Relaxed structures from a DFT study of Zr(CH3NCH2)(N(CH3)2)2Cp adsorbed on Si-terminated ZrSi2(021) (axes c < a < b)

They can include metastable forms and reference structures, such as a clean host or a free molecule. Learned potentials proposed many of the starting structures, and made any amorphous part.

A slab (C11H22N3Si60Zr31), relaxed in rev-vdW-DF2 with the first 50 atoms held:
127
Lattice="12.395 0 0 -1.3933 12.3164 0 0 0 27.5" pbc="T T F"
Si 7.082 2.377 6
Si 4.324 4.841 6
Si 1.566 7.304 6
Si 11.204 9.767 6
Si 8.446 12.23 6
Si 2.045 2.289 6.352
Si 11.682 4.753 6.352
Si 8.925 7.216 6.352
Si 6.167 9.679 6.352
Si 3.409 12.143 6.352
Zr 0.223 0.25 7.045
Zr 9.861 2.713 7.045
Zr 7.103 5.177 7.045
Zr 4.345 7.64 7.045
Zr 1.588 10.103 7.045
Zr 7.454 0.019 7.301
Zr 4.696 2.482 7.301
Zr 1.939 4.946 7.301
Zr -0.819 7.409 7.301
Zr 8.818 9.872 7.301
Si 2.875 0.443 7.993
Si 0.117 2.906 7.993
Si 9.754 5.369 7.993
Si 6.997 7.833 7.993
Si 4.239 10.296 7.993
Si 10.233 0.355 8.345
Si 7.476 2.818 8.345
Si 4.718 5.282 8.345
Si 1.96 7.745 8.345
Si -0.797 10.208 8.345
Si 5.992 1.158 9.291
Si 3.235 3.621 9.291
Si 0.477 6.085 9.291
Si 10.114 8.548 9.291
Si 7.357 11.011 9.291
Si 0.956 1.07 9.642
Si 10.593 3.533 9.642
Si 7.835 5.997 9.642
Si 5.078 8.46 9.642
Si 2.32 10.923 9.642
Zr 8.771 1.494 10.335
Zr 6.014 3.957 10.335
Zr 3.256 6.421 10.335
Zr 0.499 8.884 10.335
Zr 10.136 11.347 10.335
Zr 3.607 1.263 10.591
Zr 0.849 3.726 10.591
Zr 10.487 6.189 10.591
Zr 7.729 8.653 10.591
Zr 4.971 11.116 10.591
Si 11.427 1.698 11.264
Si 8.674 4.156 11.266
Si 5.927 6.624 11.261
Si 3.176 9.11 11.297
Si 0.406 11.555 11.271
Si 3.644 4.061 11.643
Si 0.865 6.514 11.633
Si 10.512 9 11.65
Si 6.391 1.595 11.662
Si 7.742 11.45 11.66
Si 2.169 2.413 12.588
Si 11.807 4.892 12.601
Si 9.039 7.349 12.577
Si 6.251 9.806 12.6
Si 3.535 12.268 12.605
Si 9.47 2.271 12.999
Si 6.709 4.752 12.998
Si 3.984 7.197 13.026
Si 10.815 12.16 12.98
Si 1.207 9.684 13.092
Zr 7.64 0.205 13.642
Zr 4.877 2.687 13.628
Zr 2.12 5.089 13.597
Zr -0.667 7.6 13.614
Zr 8.983 10.066 13.623
Zr 2.533 0.061 13.868
Zr -0.241 2.513 13.86
Zr 9.402 4.971 13.855
Zr 6.649 7.447 13.854
Zr 3.915 9.994 14.045
Si 2.057 7.738 14.403
Si 10.368 0.528 14.516
Si 7.609 2.992 14.474
Si 4.893 5.418 14.533
Si -0.756 10.407 14.455
Si 2.338 2.636 14.926
Si -0.399 5.096 14.938
Si 9.247 7.539 14.902
Si 5.134 0.286 15.095
Si 6.531 9.994 15.103
H 1.149 10.254 15.867
H 3.788 7.479 16.175
C 2.837 8.041 16.168
N 3.088 9.475 16.317
H 7.606 0.864 16.733
C 1.855 10.148 16.714
N 5.523 0.547 17.032
H 6.684 2.337 17.007
H 2.192 7.649 16.981
N 6.842 10.076 17.025
H 2.048 11.183 17.044
H 7.754 12.007 17.017
H 8.178 8.428 17.095
H 8.885 10.652 17.098
H 6.461 7.984 17.209
C 6.77 1.279 17.316
H 4.368 2.297 17.341
Zr 4.604 10.632 17.25
H 3.448 0.789 17.477
C 7.206 8.733 17.52
H 1.333 9.607 17.524
C 7.901 11.012 17.451
C 4.416 1.255 17.704
H 7.018 1.242 18.392
H 7.297 8.73 18.617
H 7.936 11.095 18.551
H 4.564 1.273 18.797
H 2.614 8.732 18.983
H 5.2 8.138 19.238
C 3.401 9.444 19.213
C 4.772 9.13 19.343
C 3.242 10.831 19.442
H 2.304 11.38 19.423
C 5.464 10.324 19.683
C 4.522 11.373 19.74
H 6.526 10.415 19.891
H 6.129 0.089 20.002

A slab (C11H22N3Si60Zr31), relaxed in rev-vdW-DF2 with the first 50 atoms held:
127
Lattice="12.395 0 0 -1.3933 12.3164 0 0 0 27.5" pbc="T T F"
Si 7.082 2.377 6
Si 4.324 4.841 6
Si 1.566 7.304 6
Si 11.204 9.767 6
Si 8.446 12.23 6
Si 2.045 2.289 6.352
Si 11.682 4.753 6.352
Si 8.925 7.216 6.352
Si 6.167 9.679 6.352
Si 3.409 12.143 6.352
Zr 0.223 0.25 7.045
Zr 9.861 2.713 7.045
Zr 7.103 5.177 7.045
Zr 4.345 7.64 7.045
Zr 1.588 10.103 7.045
Zr 7.454 0.019 7.301
Zr 4.696 2.482 7.301
Zr 1.939 4.946 7.301
Zr -0.819 7.409 7.301
Zr 8.818 9.872 7.301
Si 2.875 0.443 7.993
Si 0.117 2.906 7.993
Si 9.754 5.369 7.993
Si 6.997 7.833 7.993
Si 4.239 10.296 7.993
Si 10.233 0.355 8.345
Si 7.476 2.818 8.345
Si 4.718 5.282 8.345
Si 1.96 7.745 8.345
Si -0.797 10.208 8.345
Si 5.992 1.158 9.291
Si 3.235 3.621 9.291
Si 0.477 6.085 9.291
Si 10.114 8.548 9.291
Si 7.357 11.011 9.291
Si 0.956 1.07 9.642
Si 10.593 3.533 9.642
Si 7.835 5.997 9.642
Si 5.078 8.46 9.642
Si 2.32 10.923 9.642
Zr 8.771 1.494 10.335
Zr 6.014 3.957 10.335
Zr 3.256 6.421 10.335
Zr 0.499 8.884 10.335
Zr 10.136 11.347 10.335
Zr 3.607 1.263 10.591
Zr 0.849 3.726 10.591
Zr 10.487 6.189 10.591
Zr 7.729 8.653 10.591
Zr 4.971 11.116 10.591
Si 11.447 1.703 11.289
Si 8.691 4.18 11.293
Si 5.913 6.629 11.265
Si 3.154 9.085 11.269
Si 0.405 11.546 11.262
Si 6.374 1.591 11.627
Si 3.628 4.065 11.649
Si 10.517 8.996 11.641
Si 7.763 11.456 11.636
Si 0.87 6.523 11.662
Si 2.136 2.422 12.592
Si 11.775 4.856 12.591
Si 9.05 7.341 12.59
Si 6.292 9.812 12.585
Si 3.534 12.28 12.597
Si 9.483 2.343 13.004
Si 3.951 7.206 12.995
Si 1.191 9.668 13.015
Si 10.881 12.127 13.009
Si 6.72 4.762 13.1
Zr 7.624 0.175 13.582
Zr 4.848 2.674 13.62
Zr 2.12 5.133 13.622
Zr -0.649 7.617 13.61
Zr 8.997 10.077 13.601
Zr 6.634 7.448 13.848
Zr 2.534 0.043 13.86
Zr 3.882 9.898 13.863
Zr -0.247 2.536 13.983
Zr 9.477 5.023 14.051
Si 10.332 0.462 14.325
Si 7.548 2.836 14.405
Si 4.809 5.46 14.519
Si 2.107 7.905 14.513
Si -0.651 10.374 14.544
Si 5.117 0.162 14.939
Si 2.387 2.615 14.91
Si 9.215 7.652 14.898
Si 6.464 10.017 14.922
Si -0.304 5.177 15.057
H 9.238 2.375 16.074
C 8.378 3.079 16.162
H 6.963 5.376 16.179
N 8.871 4.449 16.374
H -0.023 7.711 16.557
C 7.784 5.274 16.913
N -0.051 5.613 16.946
H 10.016 12.255 16.875
H 7.725 2.73 16.988
H 1.809 4.574 17.003
H 9.859 0.776 17.12
H 1.942 6.341 17.06
H 8.138 6.287 17.14
H 10.797 7.081 17.114
H 1.129 1.17 17.195
N 11.586 2.033 17.178
C -0.51 6.988 17.241
Zr 10.781 3.994 17.346
C 10.914 0.761 17.425
C 1.345 5.482 17.412
C 0.534 1.919 17.748
H 1.089 2.866 17.688
H 7.347 4.818 17.822
H -0.237 7.275 18.269
H 10.959 0.5 18.502
H 1.384 5.452 18.516
H 0.493 1.6 18.809
H 8.222 3.529 19.215
H 9.131 6.086 19.172
C 9.248 3.853 19.376
C 9.724 5.195 19.354
C 10.335 3.005 19.69
C 11.104 5.16 19.651
H 10.287 1.925 19.794
C 11.488 3.81 19.844
H -0.638 6.019 19.752
H 0.093 3.462 20.091

A slab (C11H22N3Si60Zr31), relaxed in rev-vdW-DF2 with the first 50 atoms held:
127
Lattice="12.395 0 0 -1.3933 12.3164 0 0 0 27.5" pbc="T T F"
Si 7.082 2.377 6
Si 4.324 4.841 6
Si 1.566 7.304 6
Si 11.204 9.767 6
Si 8.446 12.23 6
Si 2.045 2.289 6.352
Si 11.682 4.753 6.352
Si 8.925 7.216 6.352
Si 6.167 9.679 6.352
Si 3.409 12.143 6.352
Zr 0.223 0.25 7.045
Zr 9.861 2.713 7.045
Zr 7.103 5.177 7.045
Zr 4.345 7.64 7.045
Zr 1.588 10.103 7.045
Zr 7.454 0.019 7.301
Zr 4.696 2.482 7.301
Zr 1.939 4.946 7.301
Zr -0.819 7.409 7.301
Zr 8.818 9.872 7.301
Si 2.875 0.443 7.993
Si 0.117 2.906 7.993
Si 9.754 5.369 7.993
Si 6.997 7.833 7.993
Si 4.239 10.296 7.993
Si 10.233 0.355 8.345
Si 7.476 2.818 8.345
Si 4.718 5.282 8.345
Si 1.96 7.745 8.345
Si -0.797 10.208 8.345
Si 5.992 1.158 9.291
Si 3.235 3.621 9.291
Si 0.477 6.085 9.291
Si 10.114 8.548 9.291
Si 7.357 11.011 9.291
Si 0.956 1.07 9.642
Si 10.593 3.533 9.642
Si 7.835 5.997 9.642
Si 5.078 8.46 9.642
Si 2.32 10.923 9.642
Zr 8.771 1.494 10.335
Zr 6.014 3.957 10.335
Zr 3.256 6.421 10.335
Zr 0.499 8.884 10.335
Zr 10.136 11.347 10.335
Zr 3.607 1.263 10.591
Zr 0.849 3.726 10.591
Zr 10.487 6.189 10.591
Zr 7.729 8.653 10.591
Zr 4.971 11.116 10.591
Si 11.448 1.702 11.261
Si 8.686 4.191 11.277
Si 5.906 6.634 11.261
Si 3.153 9.082 11.275
Si 0.405 11.544 11.264
Si 6.366 1.577 11.617
Si 3.628 4.086 11.642
Si 7.748 11.438 11.631
Si 0.87 6.527 11.67
Si 10.521 8.987 11.657
Si 2.173 2.421 12.561
Si 11.765 4.861 12.566
Si 9.046 7.339 12.589
Si 6.282 9.807 12.585
Si 3.521 12.266 12.59
Si 9.489 2.336 13.044
Si 6.675 4.785 13.047
Si 3.938 7.199 13.01
Si 1.192 9.639 13.012
Si 10.864 12.116 13.068
Zr 7.603 0.17 13.581
Zr 4.836 2.671 13.574
Zr 2.109 5.133 13.636
Zr 8.992 10.068 13.622
Zr -0.647 7.574 13.653
Zr 2.535 0.032 13.833
Zr -0.182 2.527 13.806
Zr 6.631 7.447 13.842
Zr 3.869 9.891 13.864
Zr 9.427 5.002 13.974
Si 7.476 2.863 14.289
Si 10.28 0.525 14.466
Si 4.806 5.458 14.53
Si -0.631 10.323 14.537
Si 2.096 7.894 14.551
Si 5.124 0.174 14.927
Si 2.413 2.613 14.878
Si 9.221 7.642 14.898
Si 6.449 10.01 14.921
Si -0.398 4.987 15.067
H 0.25 1.77 16.104
C 7.96 3.176 16.127
H -1.244 12.31 16.189
H 8.624 2.281 16.318
N 8.695 4.438 16.319
H 7.042 5.774 16.289
N 10.641 1.011 16.354
C 12.099 0.928 16.587
H 8.934 11.249 16.741
H 7.122 3.064 16.84
Zr 10.418 3.426 17.031
N -0.266 5.042 16.983
H 1.838 5.38 17.011
C 7.853 5.45 16.965
H 0.098 7.133 17.143
H 7.534 12.284 17.103
H 1.36 3.673 17.178
H 8.446 6.338 17.219
H 10.775 6.676 17.161
C 8.631 12.23 17.151
C 1.09 4.7 17.462
C -0.622 6.377 17.51
H -0.061 0.976 17.663
H 7.372 5.052 17.874
H 8.972 12.273 18.196
H 1.157 4.803 18.557
H -0.596 6.38 18.613
H 7.796 3.572 19.025
H 9.019 1.228 19.066
C 9.518 2.187 19.15
C 8.865 3.434 19.142
C 9.835 4.449 19.316
H 9.644 5.518 19.345
C 10.905 2.418 19.358
H 11.676 1.662 19.482
C 11.095 3.815 19.469
H -0.358 4.31 19.676

A slab (C11H22N3Si60Zr31), relaxed in rev-vdW-DF2 with the first 50 atoms held:
127
Lattice="12.395 0 0 -1.3933 12.3164 0 0 0 27.5" pbc="T T F"
Si 7.082 2.377 6
Si 4.324 4.841 6
Si 1.566 7.304 6
Si 11.204 9.767 6
Si 8.446 12.23 6
Si 2.045 2.289 6.352
Si 11.682 4.753 6.352
Si 8.925 7.216 6.352
Si 6.167 9.679 6.352
Si 3.409 12.143 6.352
Zr 0.223 0.25 7.045
Zr 9.861 2.713 7.045
Zr 7.103 5.177 7.045
Zr 4.345 7.64 7.045
Zr 1.588 10.103 7.045
Zr 7.454 0.019 7.301
Zr 4.696 2.482 7.301
Zr 1.939 4.946 7.301
Zr -0.819 7.409 7.301
Zr 8.818 9.872 7.301
Si 2.875 0.443 7.993
Si 0.117 2.906 7.993
Si 9.754 5.369 7.993
Si 6.997 7.833 7.993
Si 4.239 10.296 7.993
Si 10.233 0.355 8.345
Si 7.476 2.818 8.345
Si 4.718 5.282 8.345
Si 1.96 7.745 8.345
Si -0.797 10.208 8.345
Si 5.992 1.158 9.291
Si 3.235 3.621 9.291
Si 0.477 6.085 9.291
Si 10.114 8.548 9.291
Si 7.357 11.011 9.291
Si 0.956 1.07 9.642
Si 10.593 3.533 9.642
Si 7.835 5.997 9.642
Si 5.078 8.46 9.642
Si 2.32 10.923 9.642
Zr 8.771 1.494 10.335
Zr 6.014 3.957 10.335
Zr 3.256 6.421 10.335
Zr 0.499 8.884 10.335
Zr 10.136 11.347 10.335
Zr 3.607 1.263 10.591
Zr 0.849 3.726 10.591
Zr 10.487 6.189 10.591
Zr 7.729 8.653 10.591
Zr 4.971 11.116 10.591
Si 11.427 1.701 11.285
Si 8.676 4.161 11.27
Si 5.928 6.622 11.264
Si 3.168 9.09 11.271
Si 0.405 11.557 11.264
Si 3.646 4.062 11.648
Si 0.859 6.49 11.624
Si 10.474 8.98 11.623
Si 7.745 11.47 11.649
Si 6.41 1.619 11.657
Si 2.166 2.412 12.587
Si 11.794 4.878 12.625
Si 9.024 7.343 12.569
Si 6.273 9.806 12.572
Si 3.544 12.298 12.583
Si 9.476 2.271 13.032
Si 6.746 4.728 12.98
Si 1.196 9.688 13.042
Si 3.974 7.172 13.095
Si 10.819 12.123 13.062
Zr 4.875 2.677 13.635
Zr 2.118 5.089 13.598
Zr -0.691 7.564 13.574
Zr 8.946 10.072 13.584
Zr 7.629 0.216 13.652
Zr 2.534 0.053 13.821
Zr 3.887 9.931 13.814
Zr -0.237 2.512 13.895
Zr 9.389 5.003 13.863
Zr 6.679 7.425 13.866
Si 1.932 7.775 14.41
Si 7.633 3.003 14.538
Si 4.955 5.365 14.5
Si -0.758 10.168 14.453
Si 10.36 0.523 14.554
Si 5.096 0.184 14.912
Si 2.349 2.612 14.925
Si 6.453 10 14.9
Si -0.412 5.142 14.979
Si 9.27 7.567 15.027
H 2.055 10.137 16.119
H 4.069 7.147 16.176
C -0.364 10.831 16.234
N 2.117 8.006 16.268
H 3.713 9.436 16.29
H 0.564 11.474 16.266
H -1.178 11.561 16.436
C 2.64 9.348 16.598
H 9.595 10.077 16.59
H 2.787 6.013 16.688
C 3.138 7.051 16.763
Zr -0.302 7.799 16.892
N 9.479 7.962 16.852
H 8.681 6.016 17.247
C 9.115 9.337 17.245
H 8.022 9.487 17.174
N -0.305 9.846 17.321
H 7.507 7.335 17.356
C 8.555 7.056 17.577
H 0.527 4.738 17.693
H 2.633 9.521 17.69
H 3.397 7.285 17.806
H 10.394 5.478 18.141
C 0.211 5.631 18.228
H 9.427 9.538 18.284
C 11.269 6.027 18.471
C -0.305 10.588 18.578
H -1.095 11.362 18.566
H 8.698 7.122 18.668
H 0.657 11.119 18.728
C 1.056 6.58 18.849
H 2.133 6.525 18.912
C 11.293 7.232 19.227
H -0.485 9.943 19.442
C 0.254 7.565 19.459
H 10.432 7.791 19.584
H 0.632 8.406 20.031
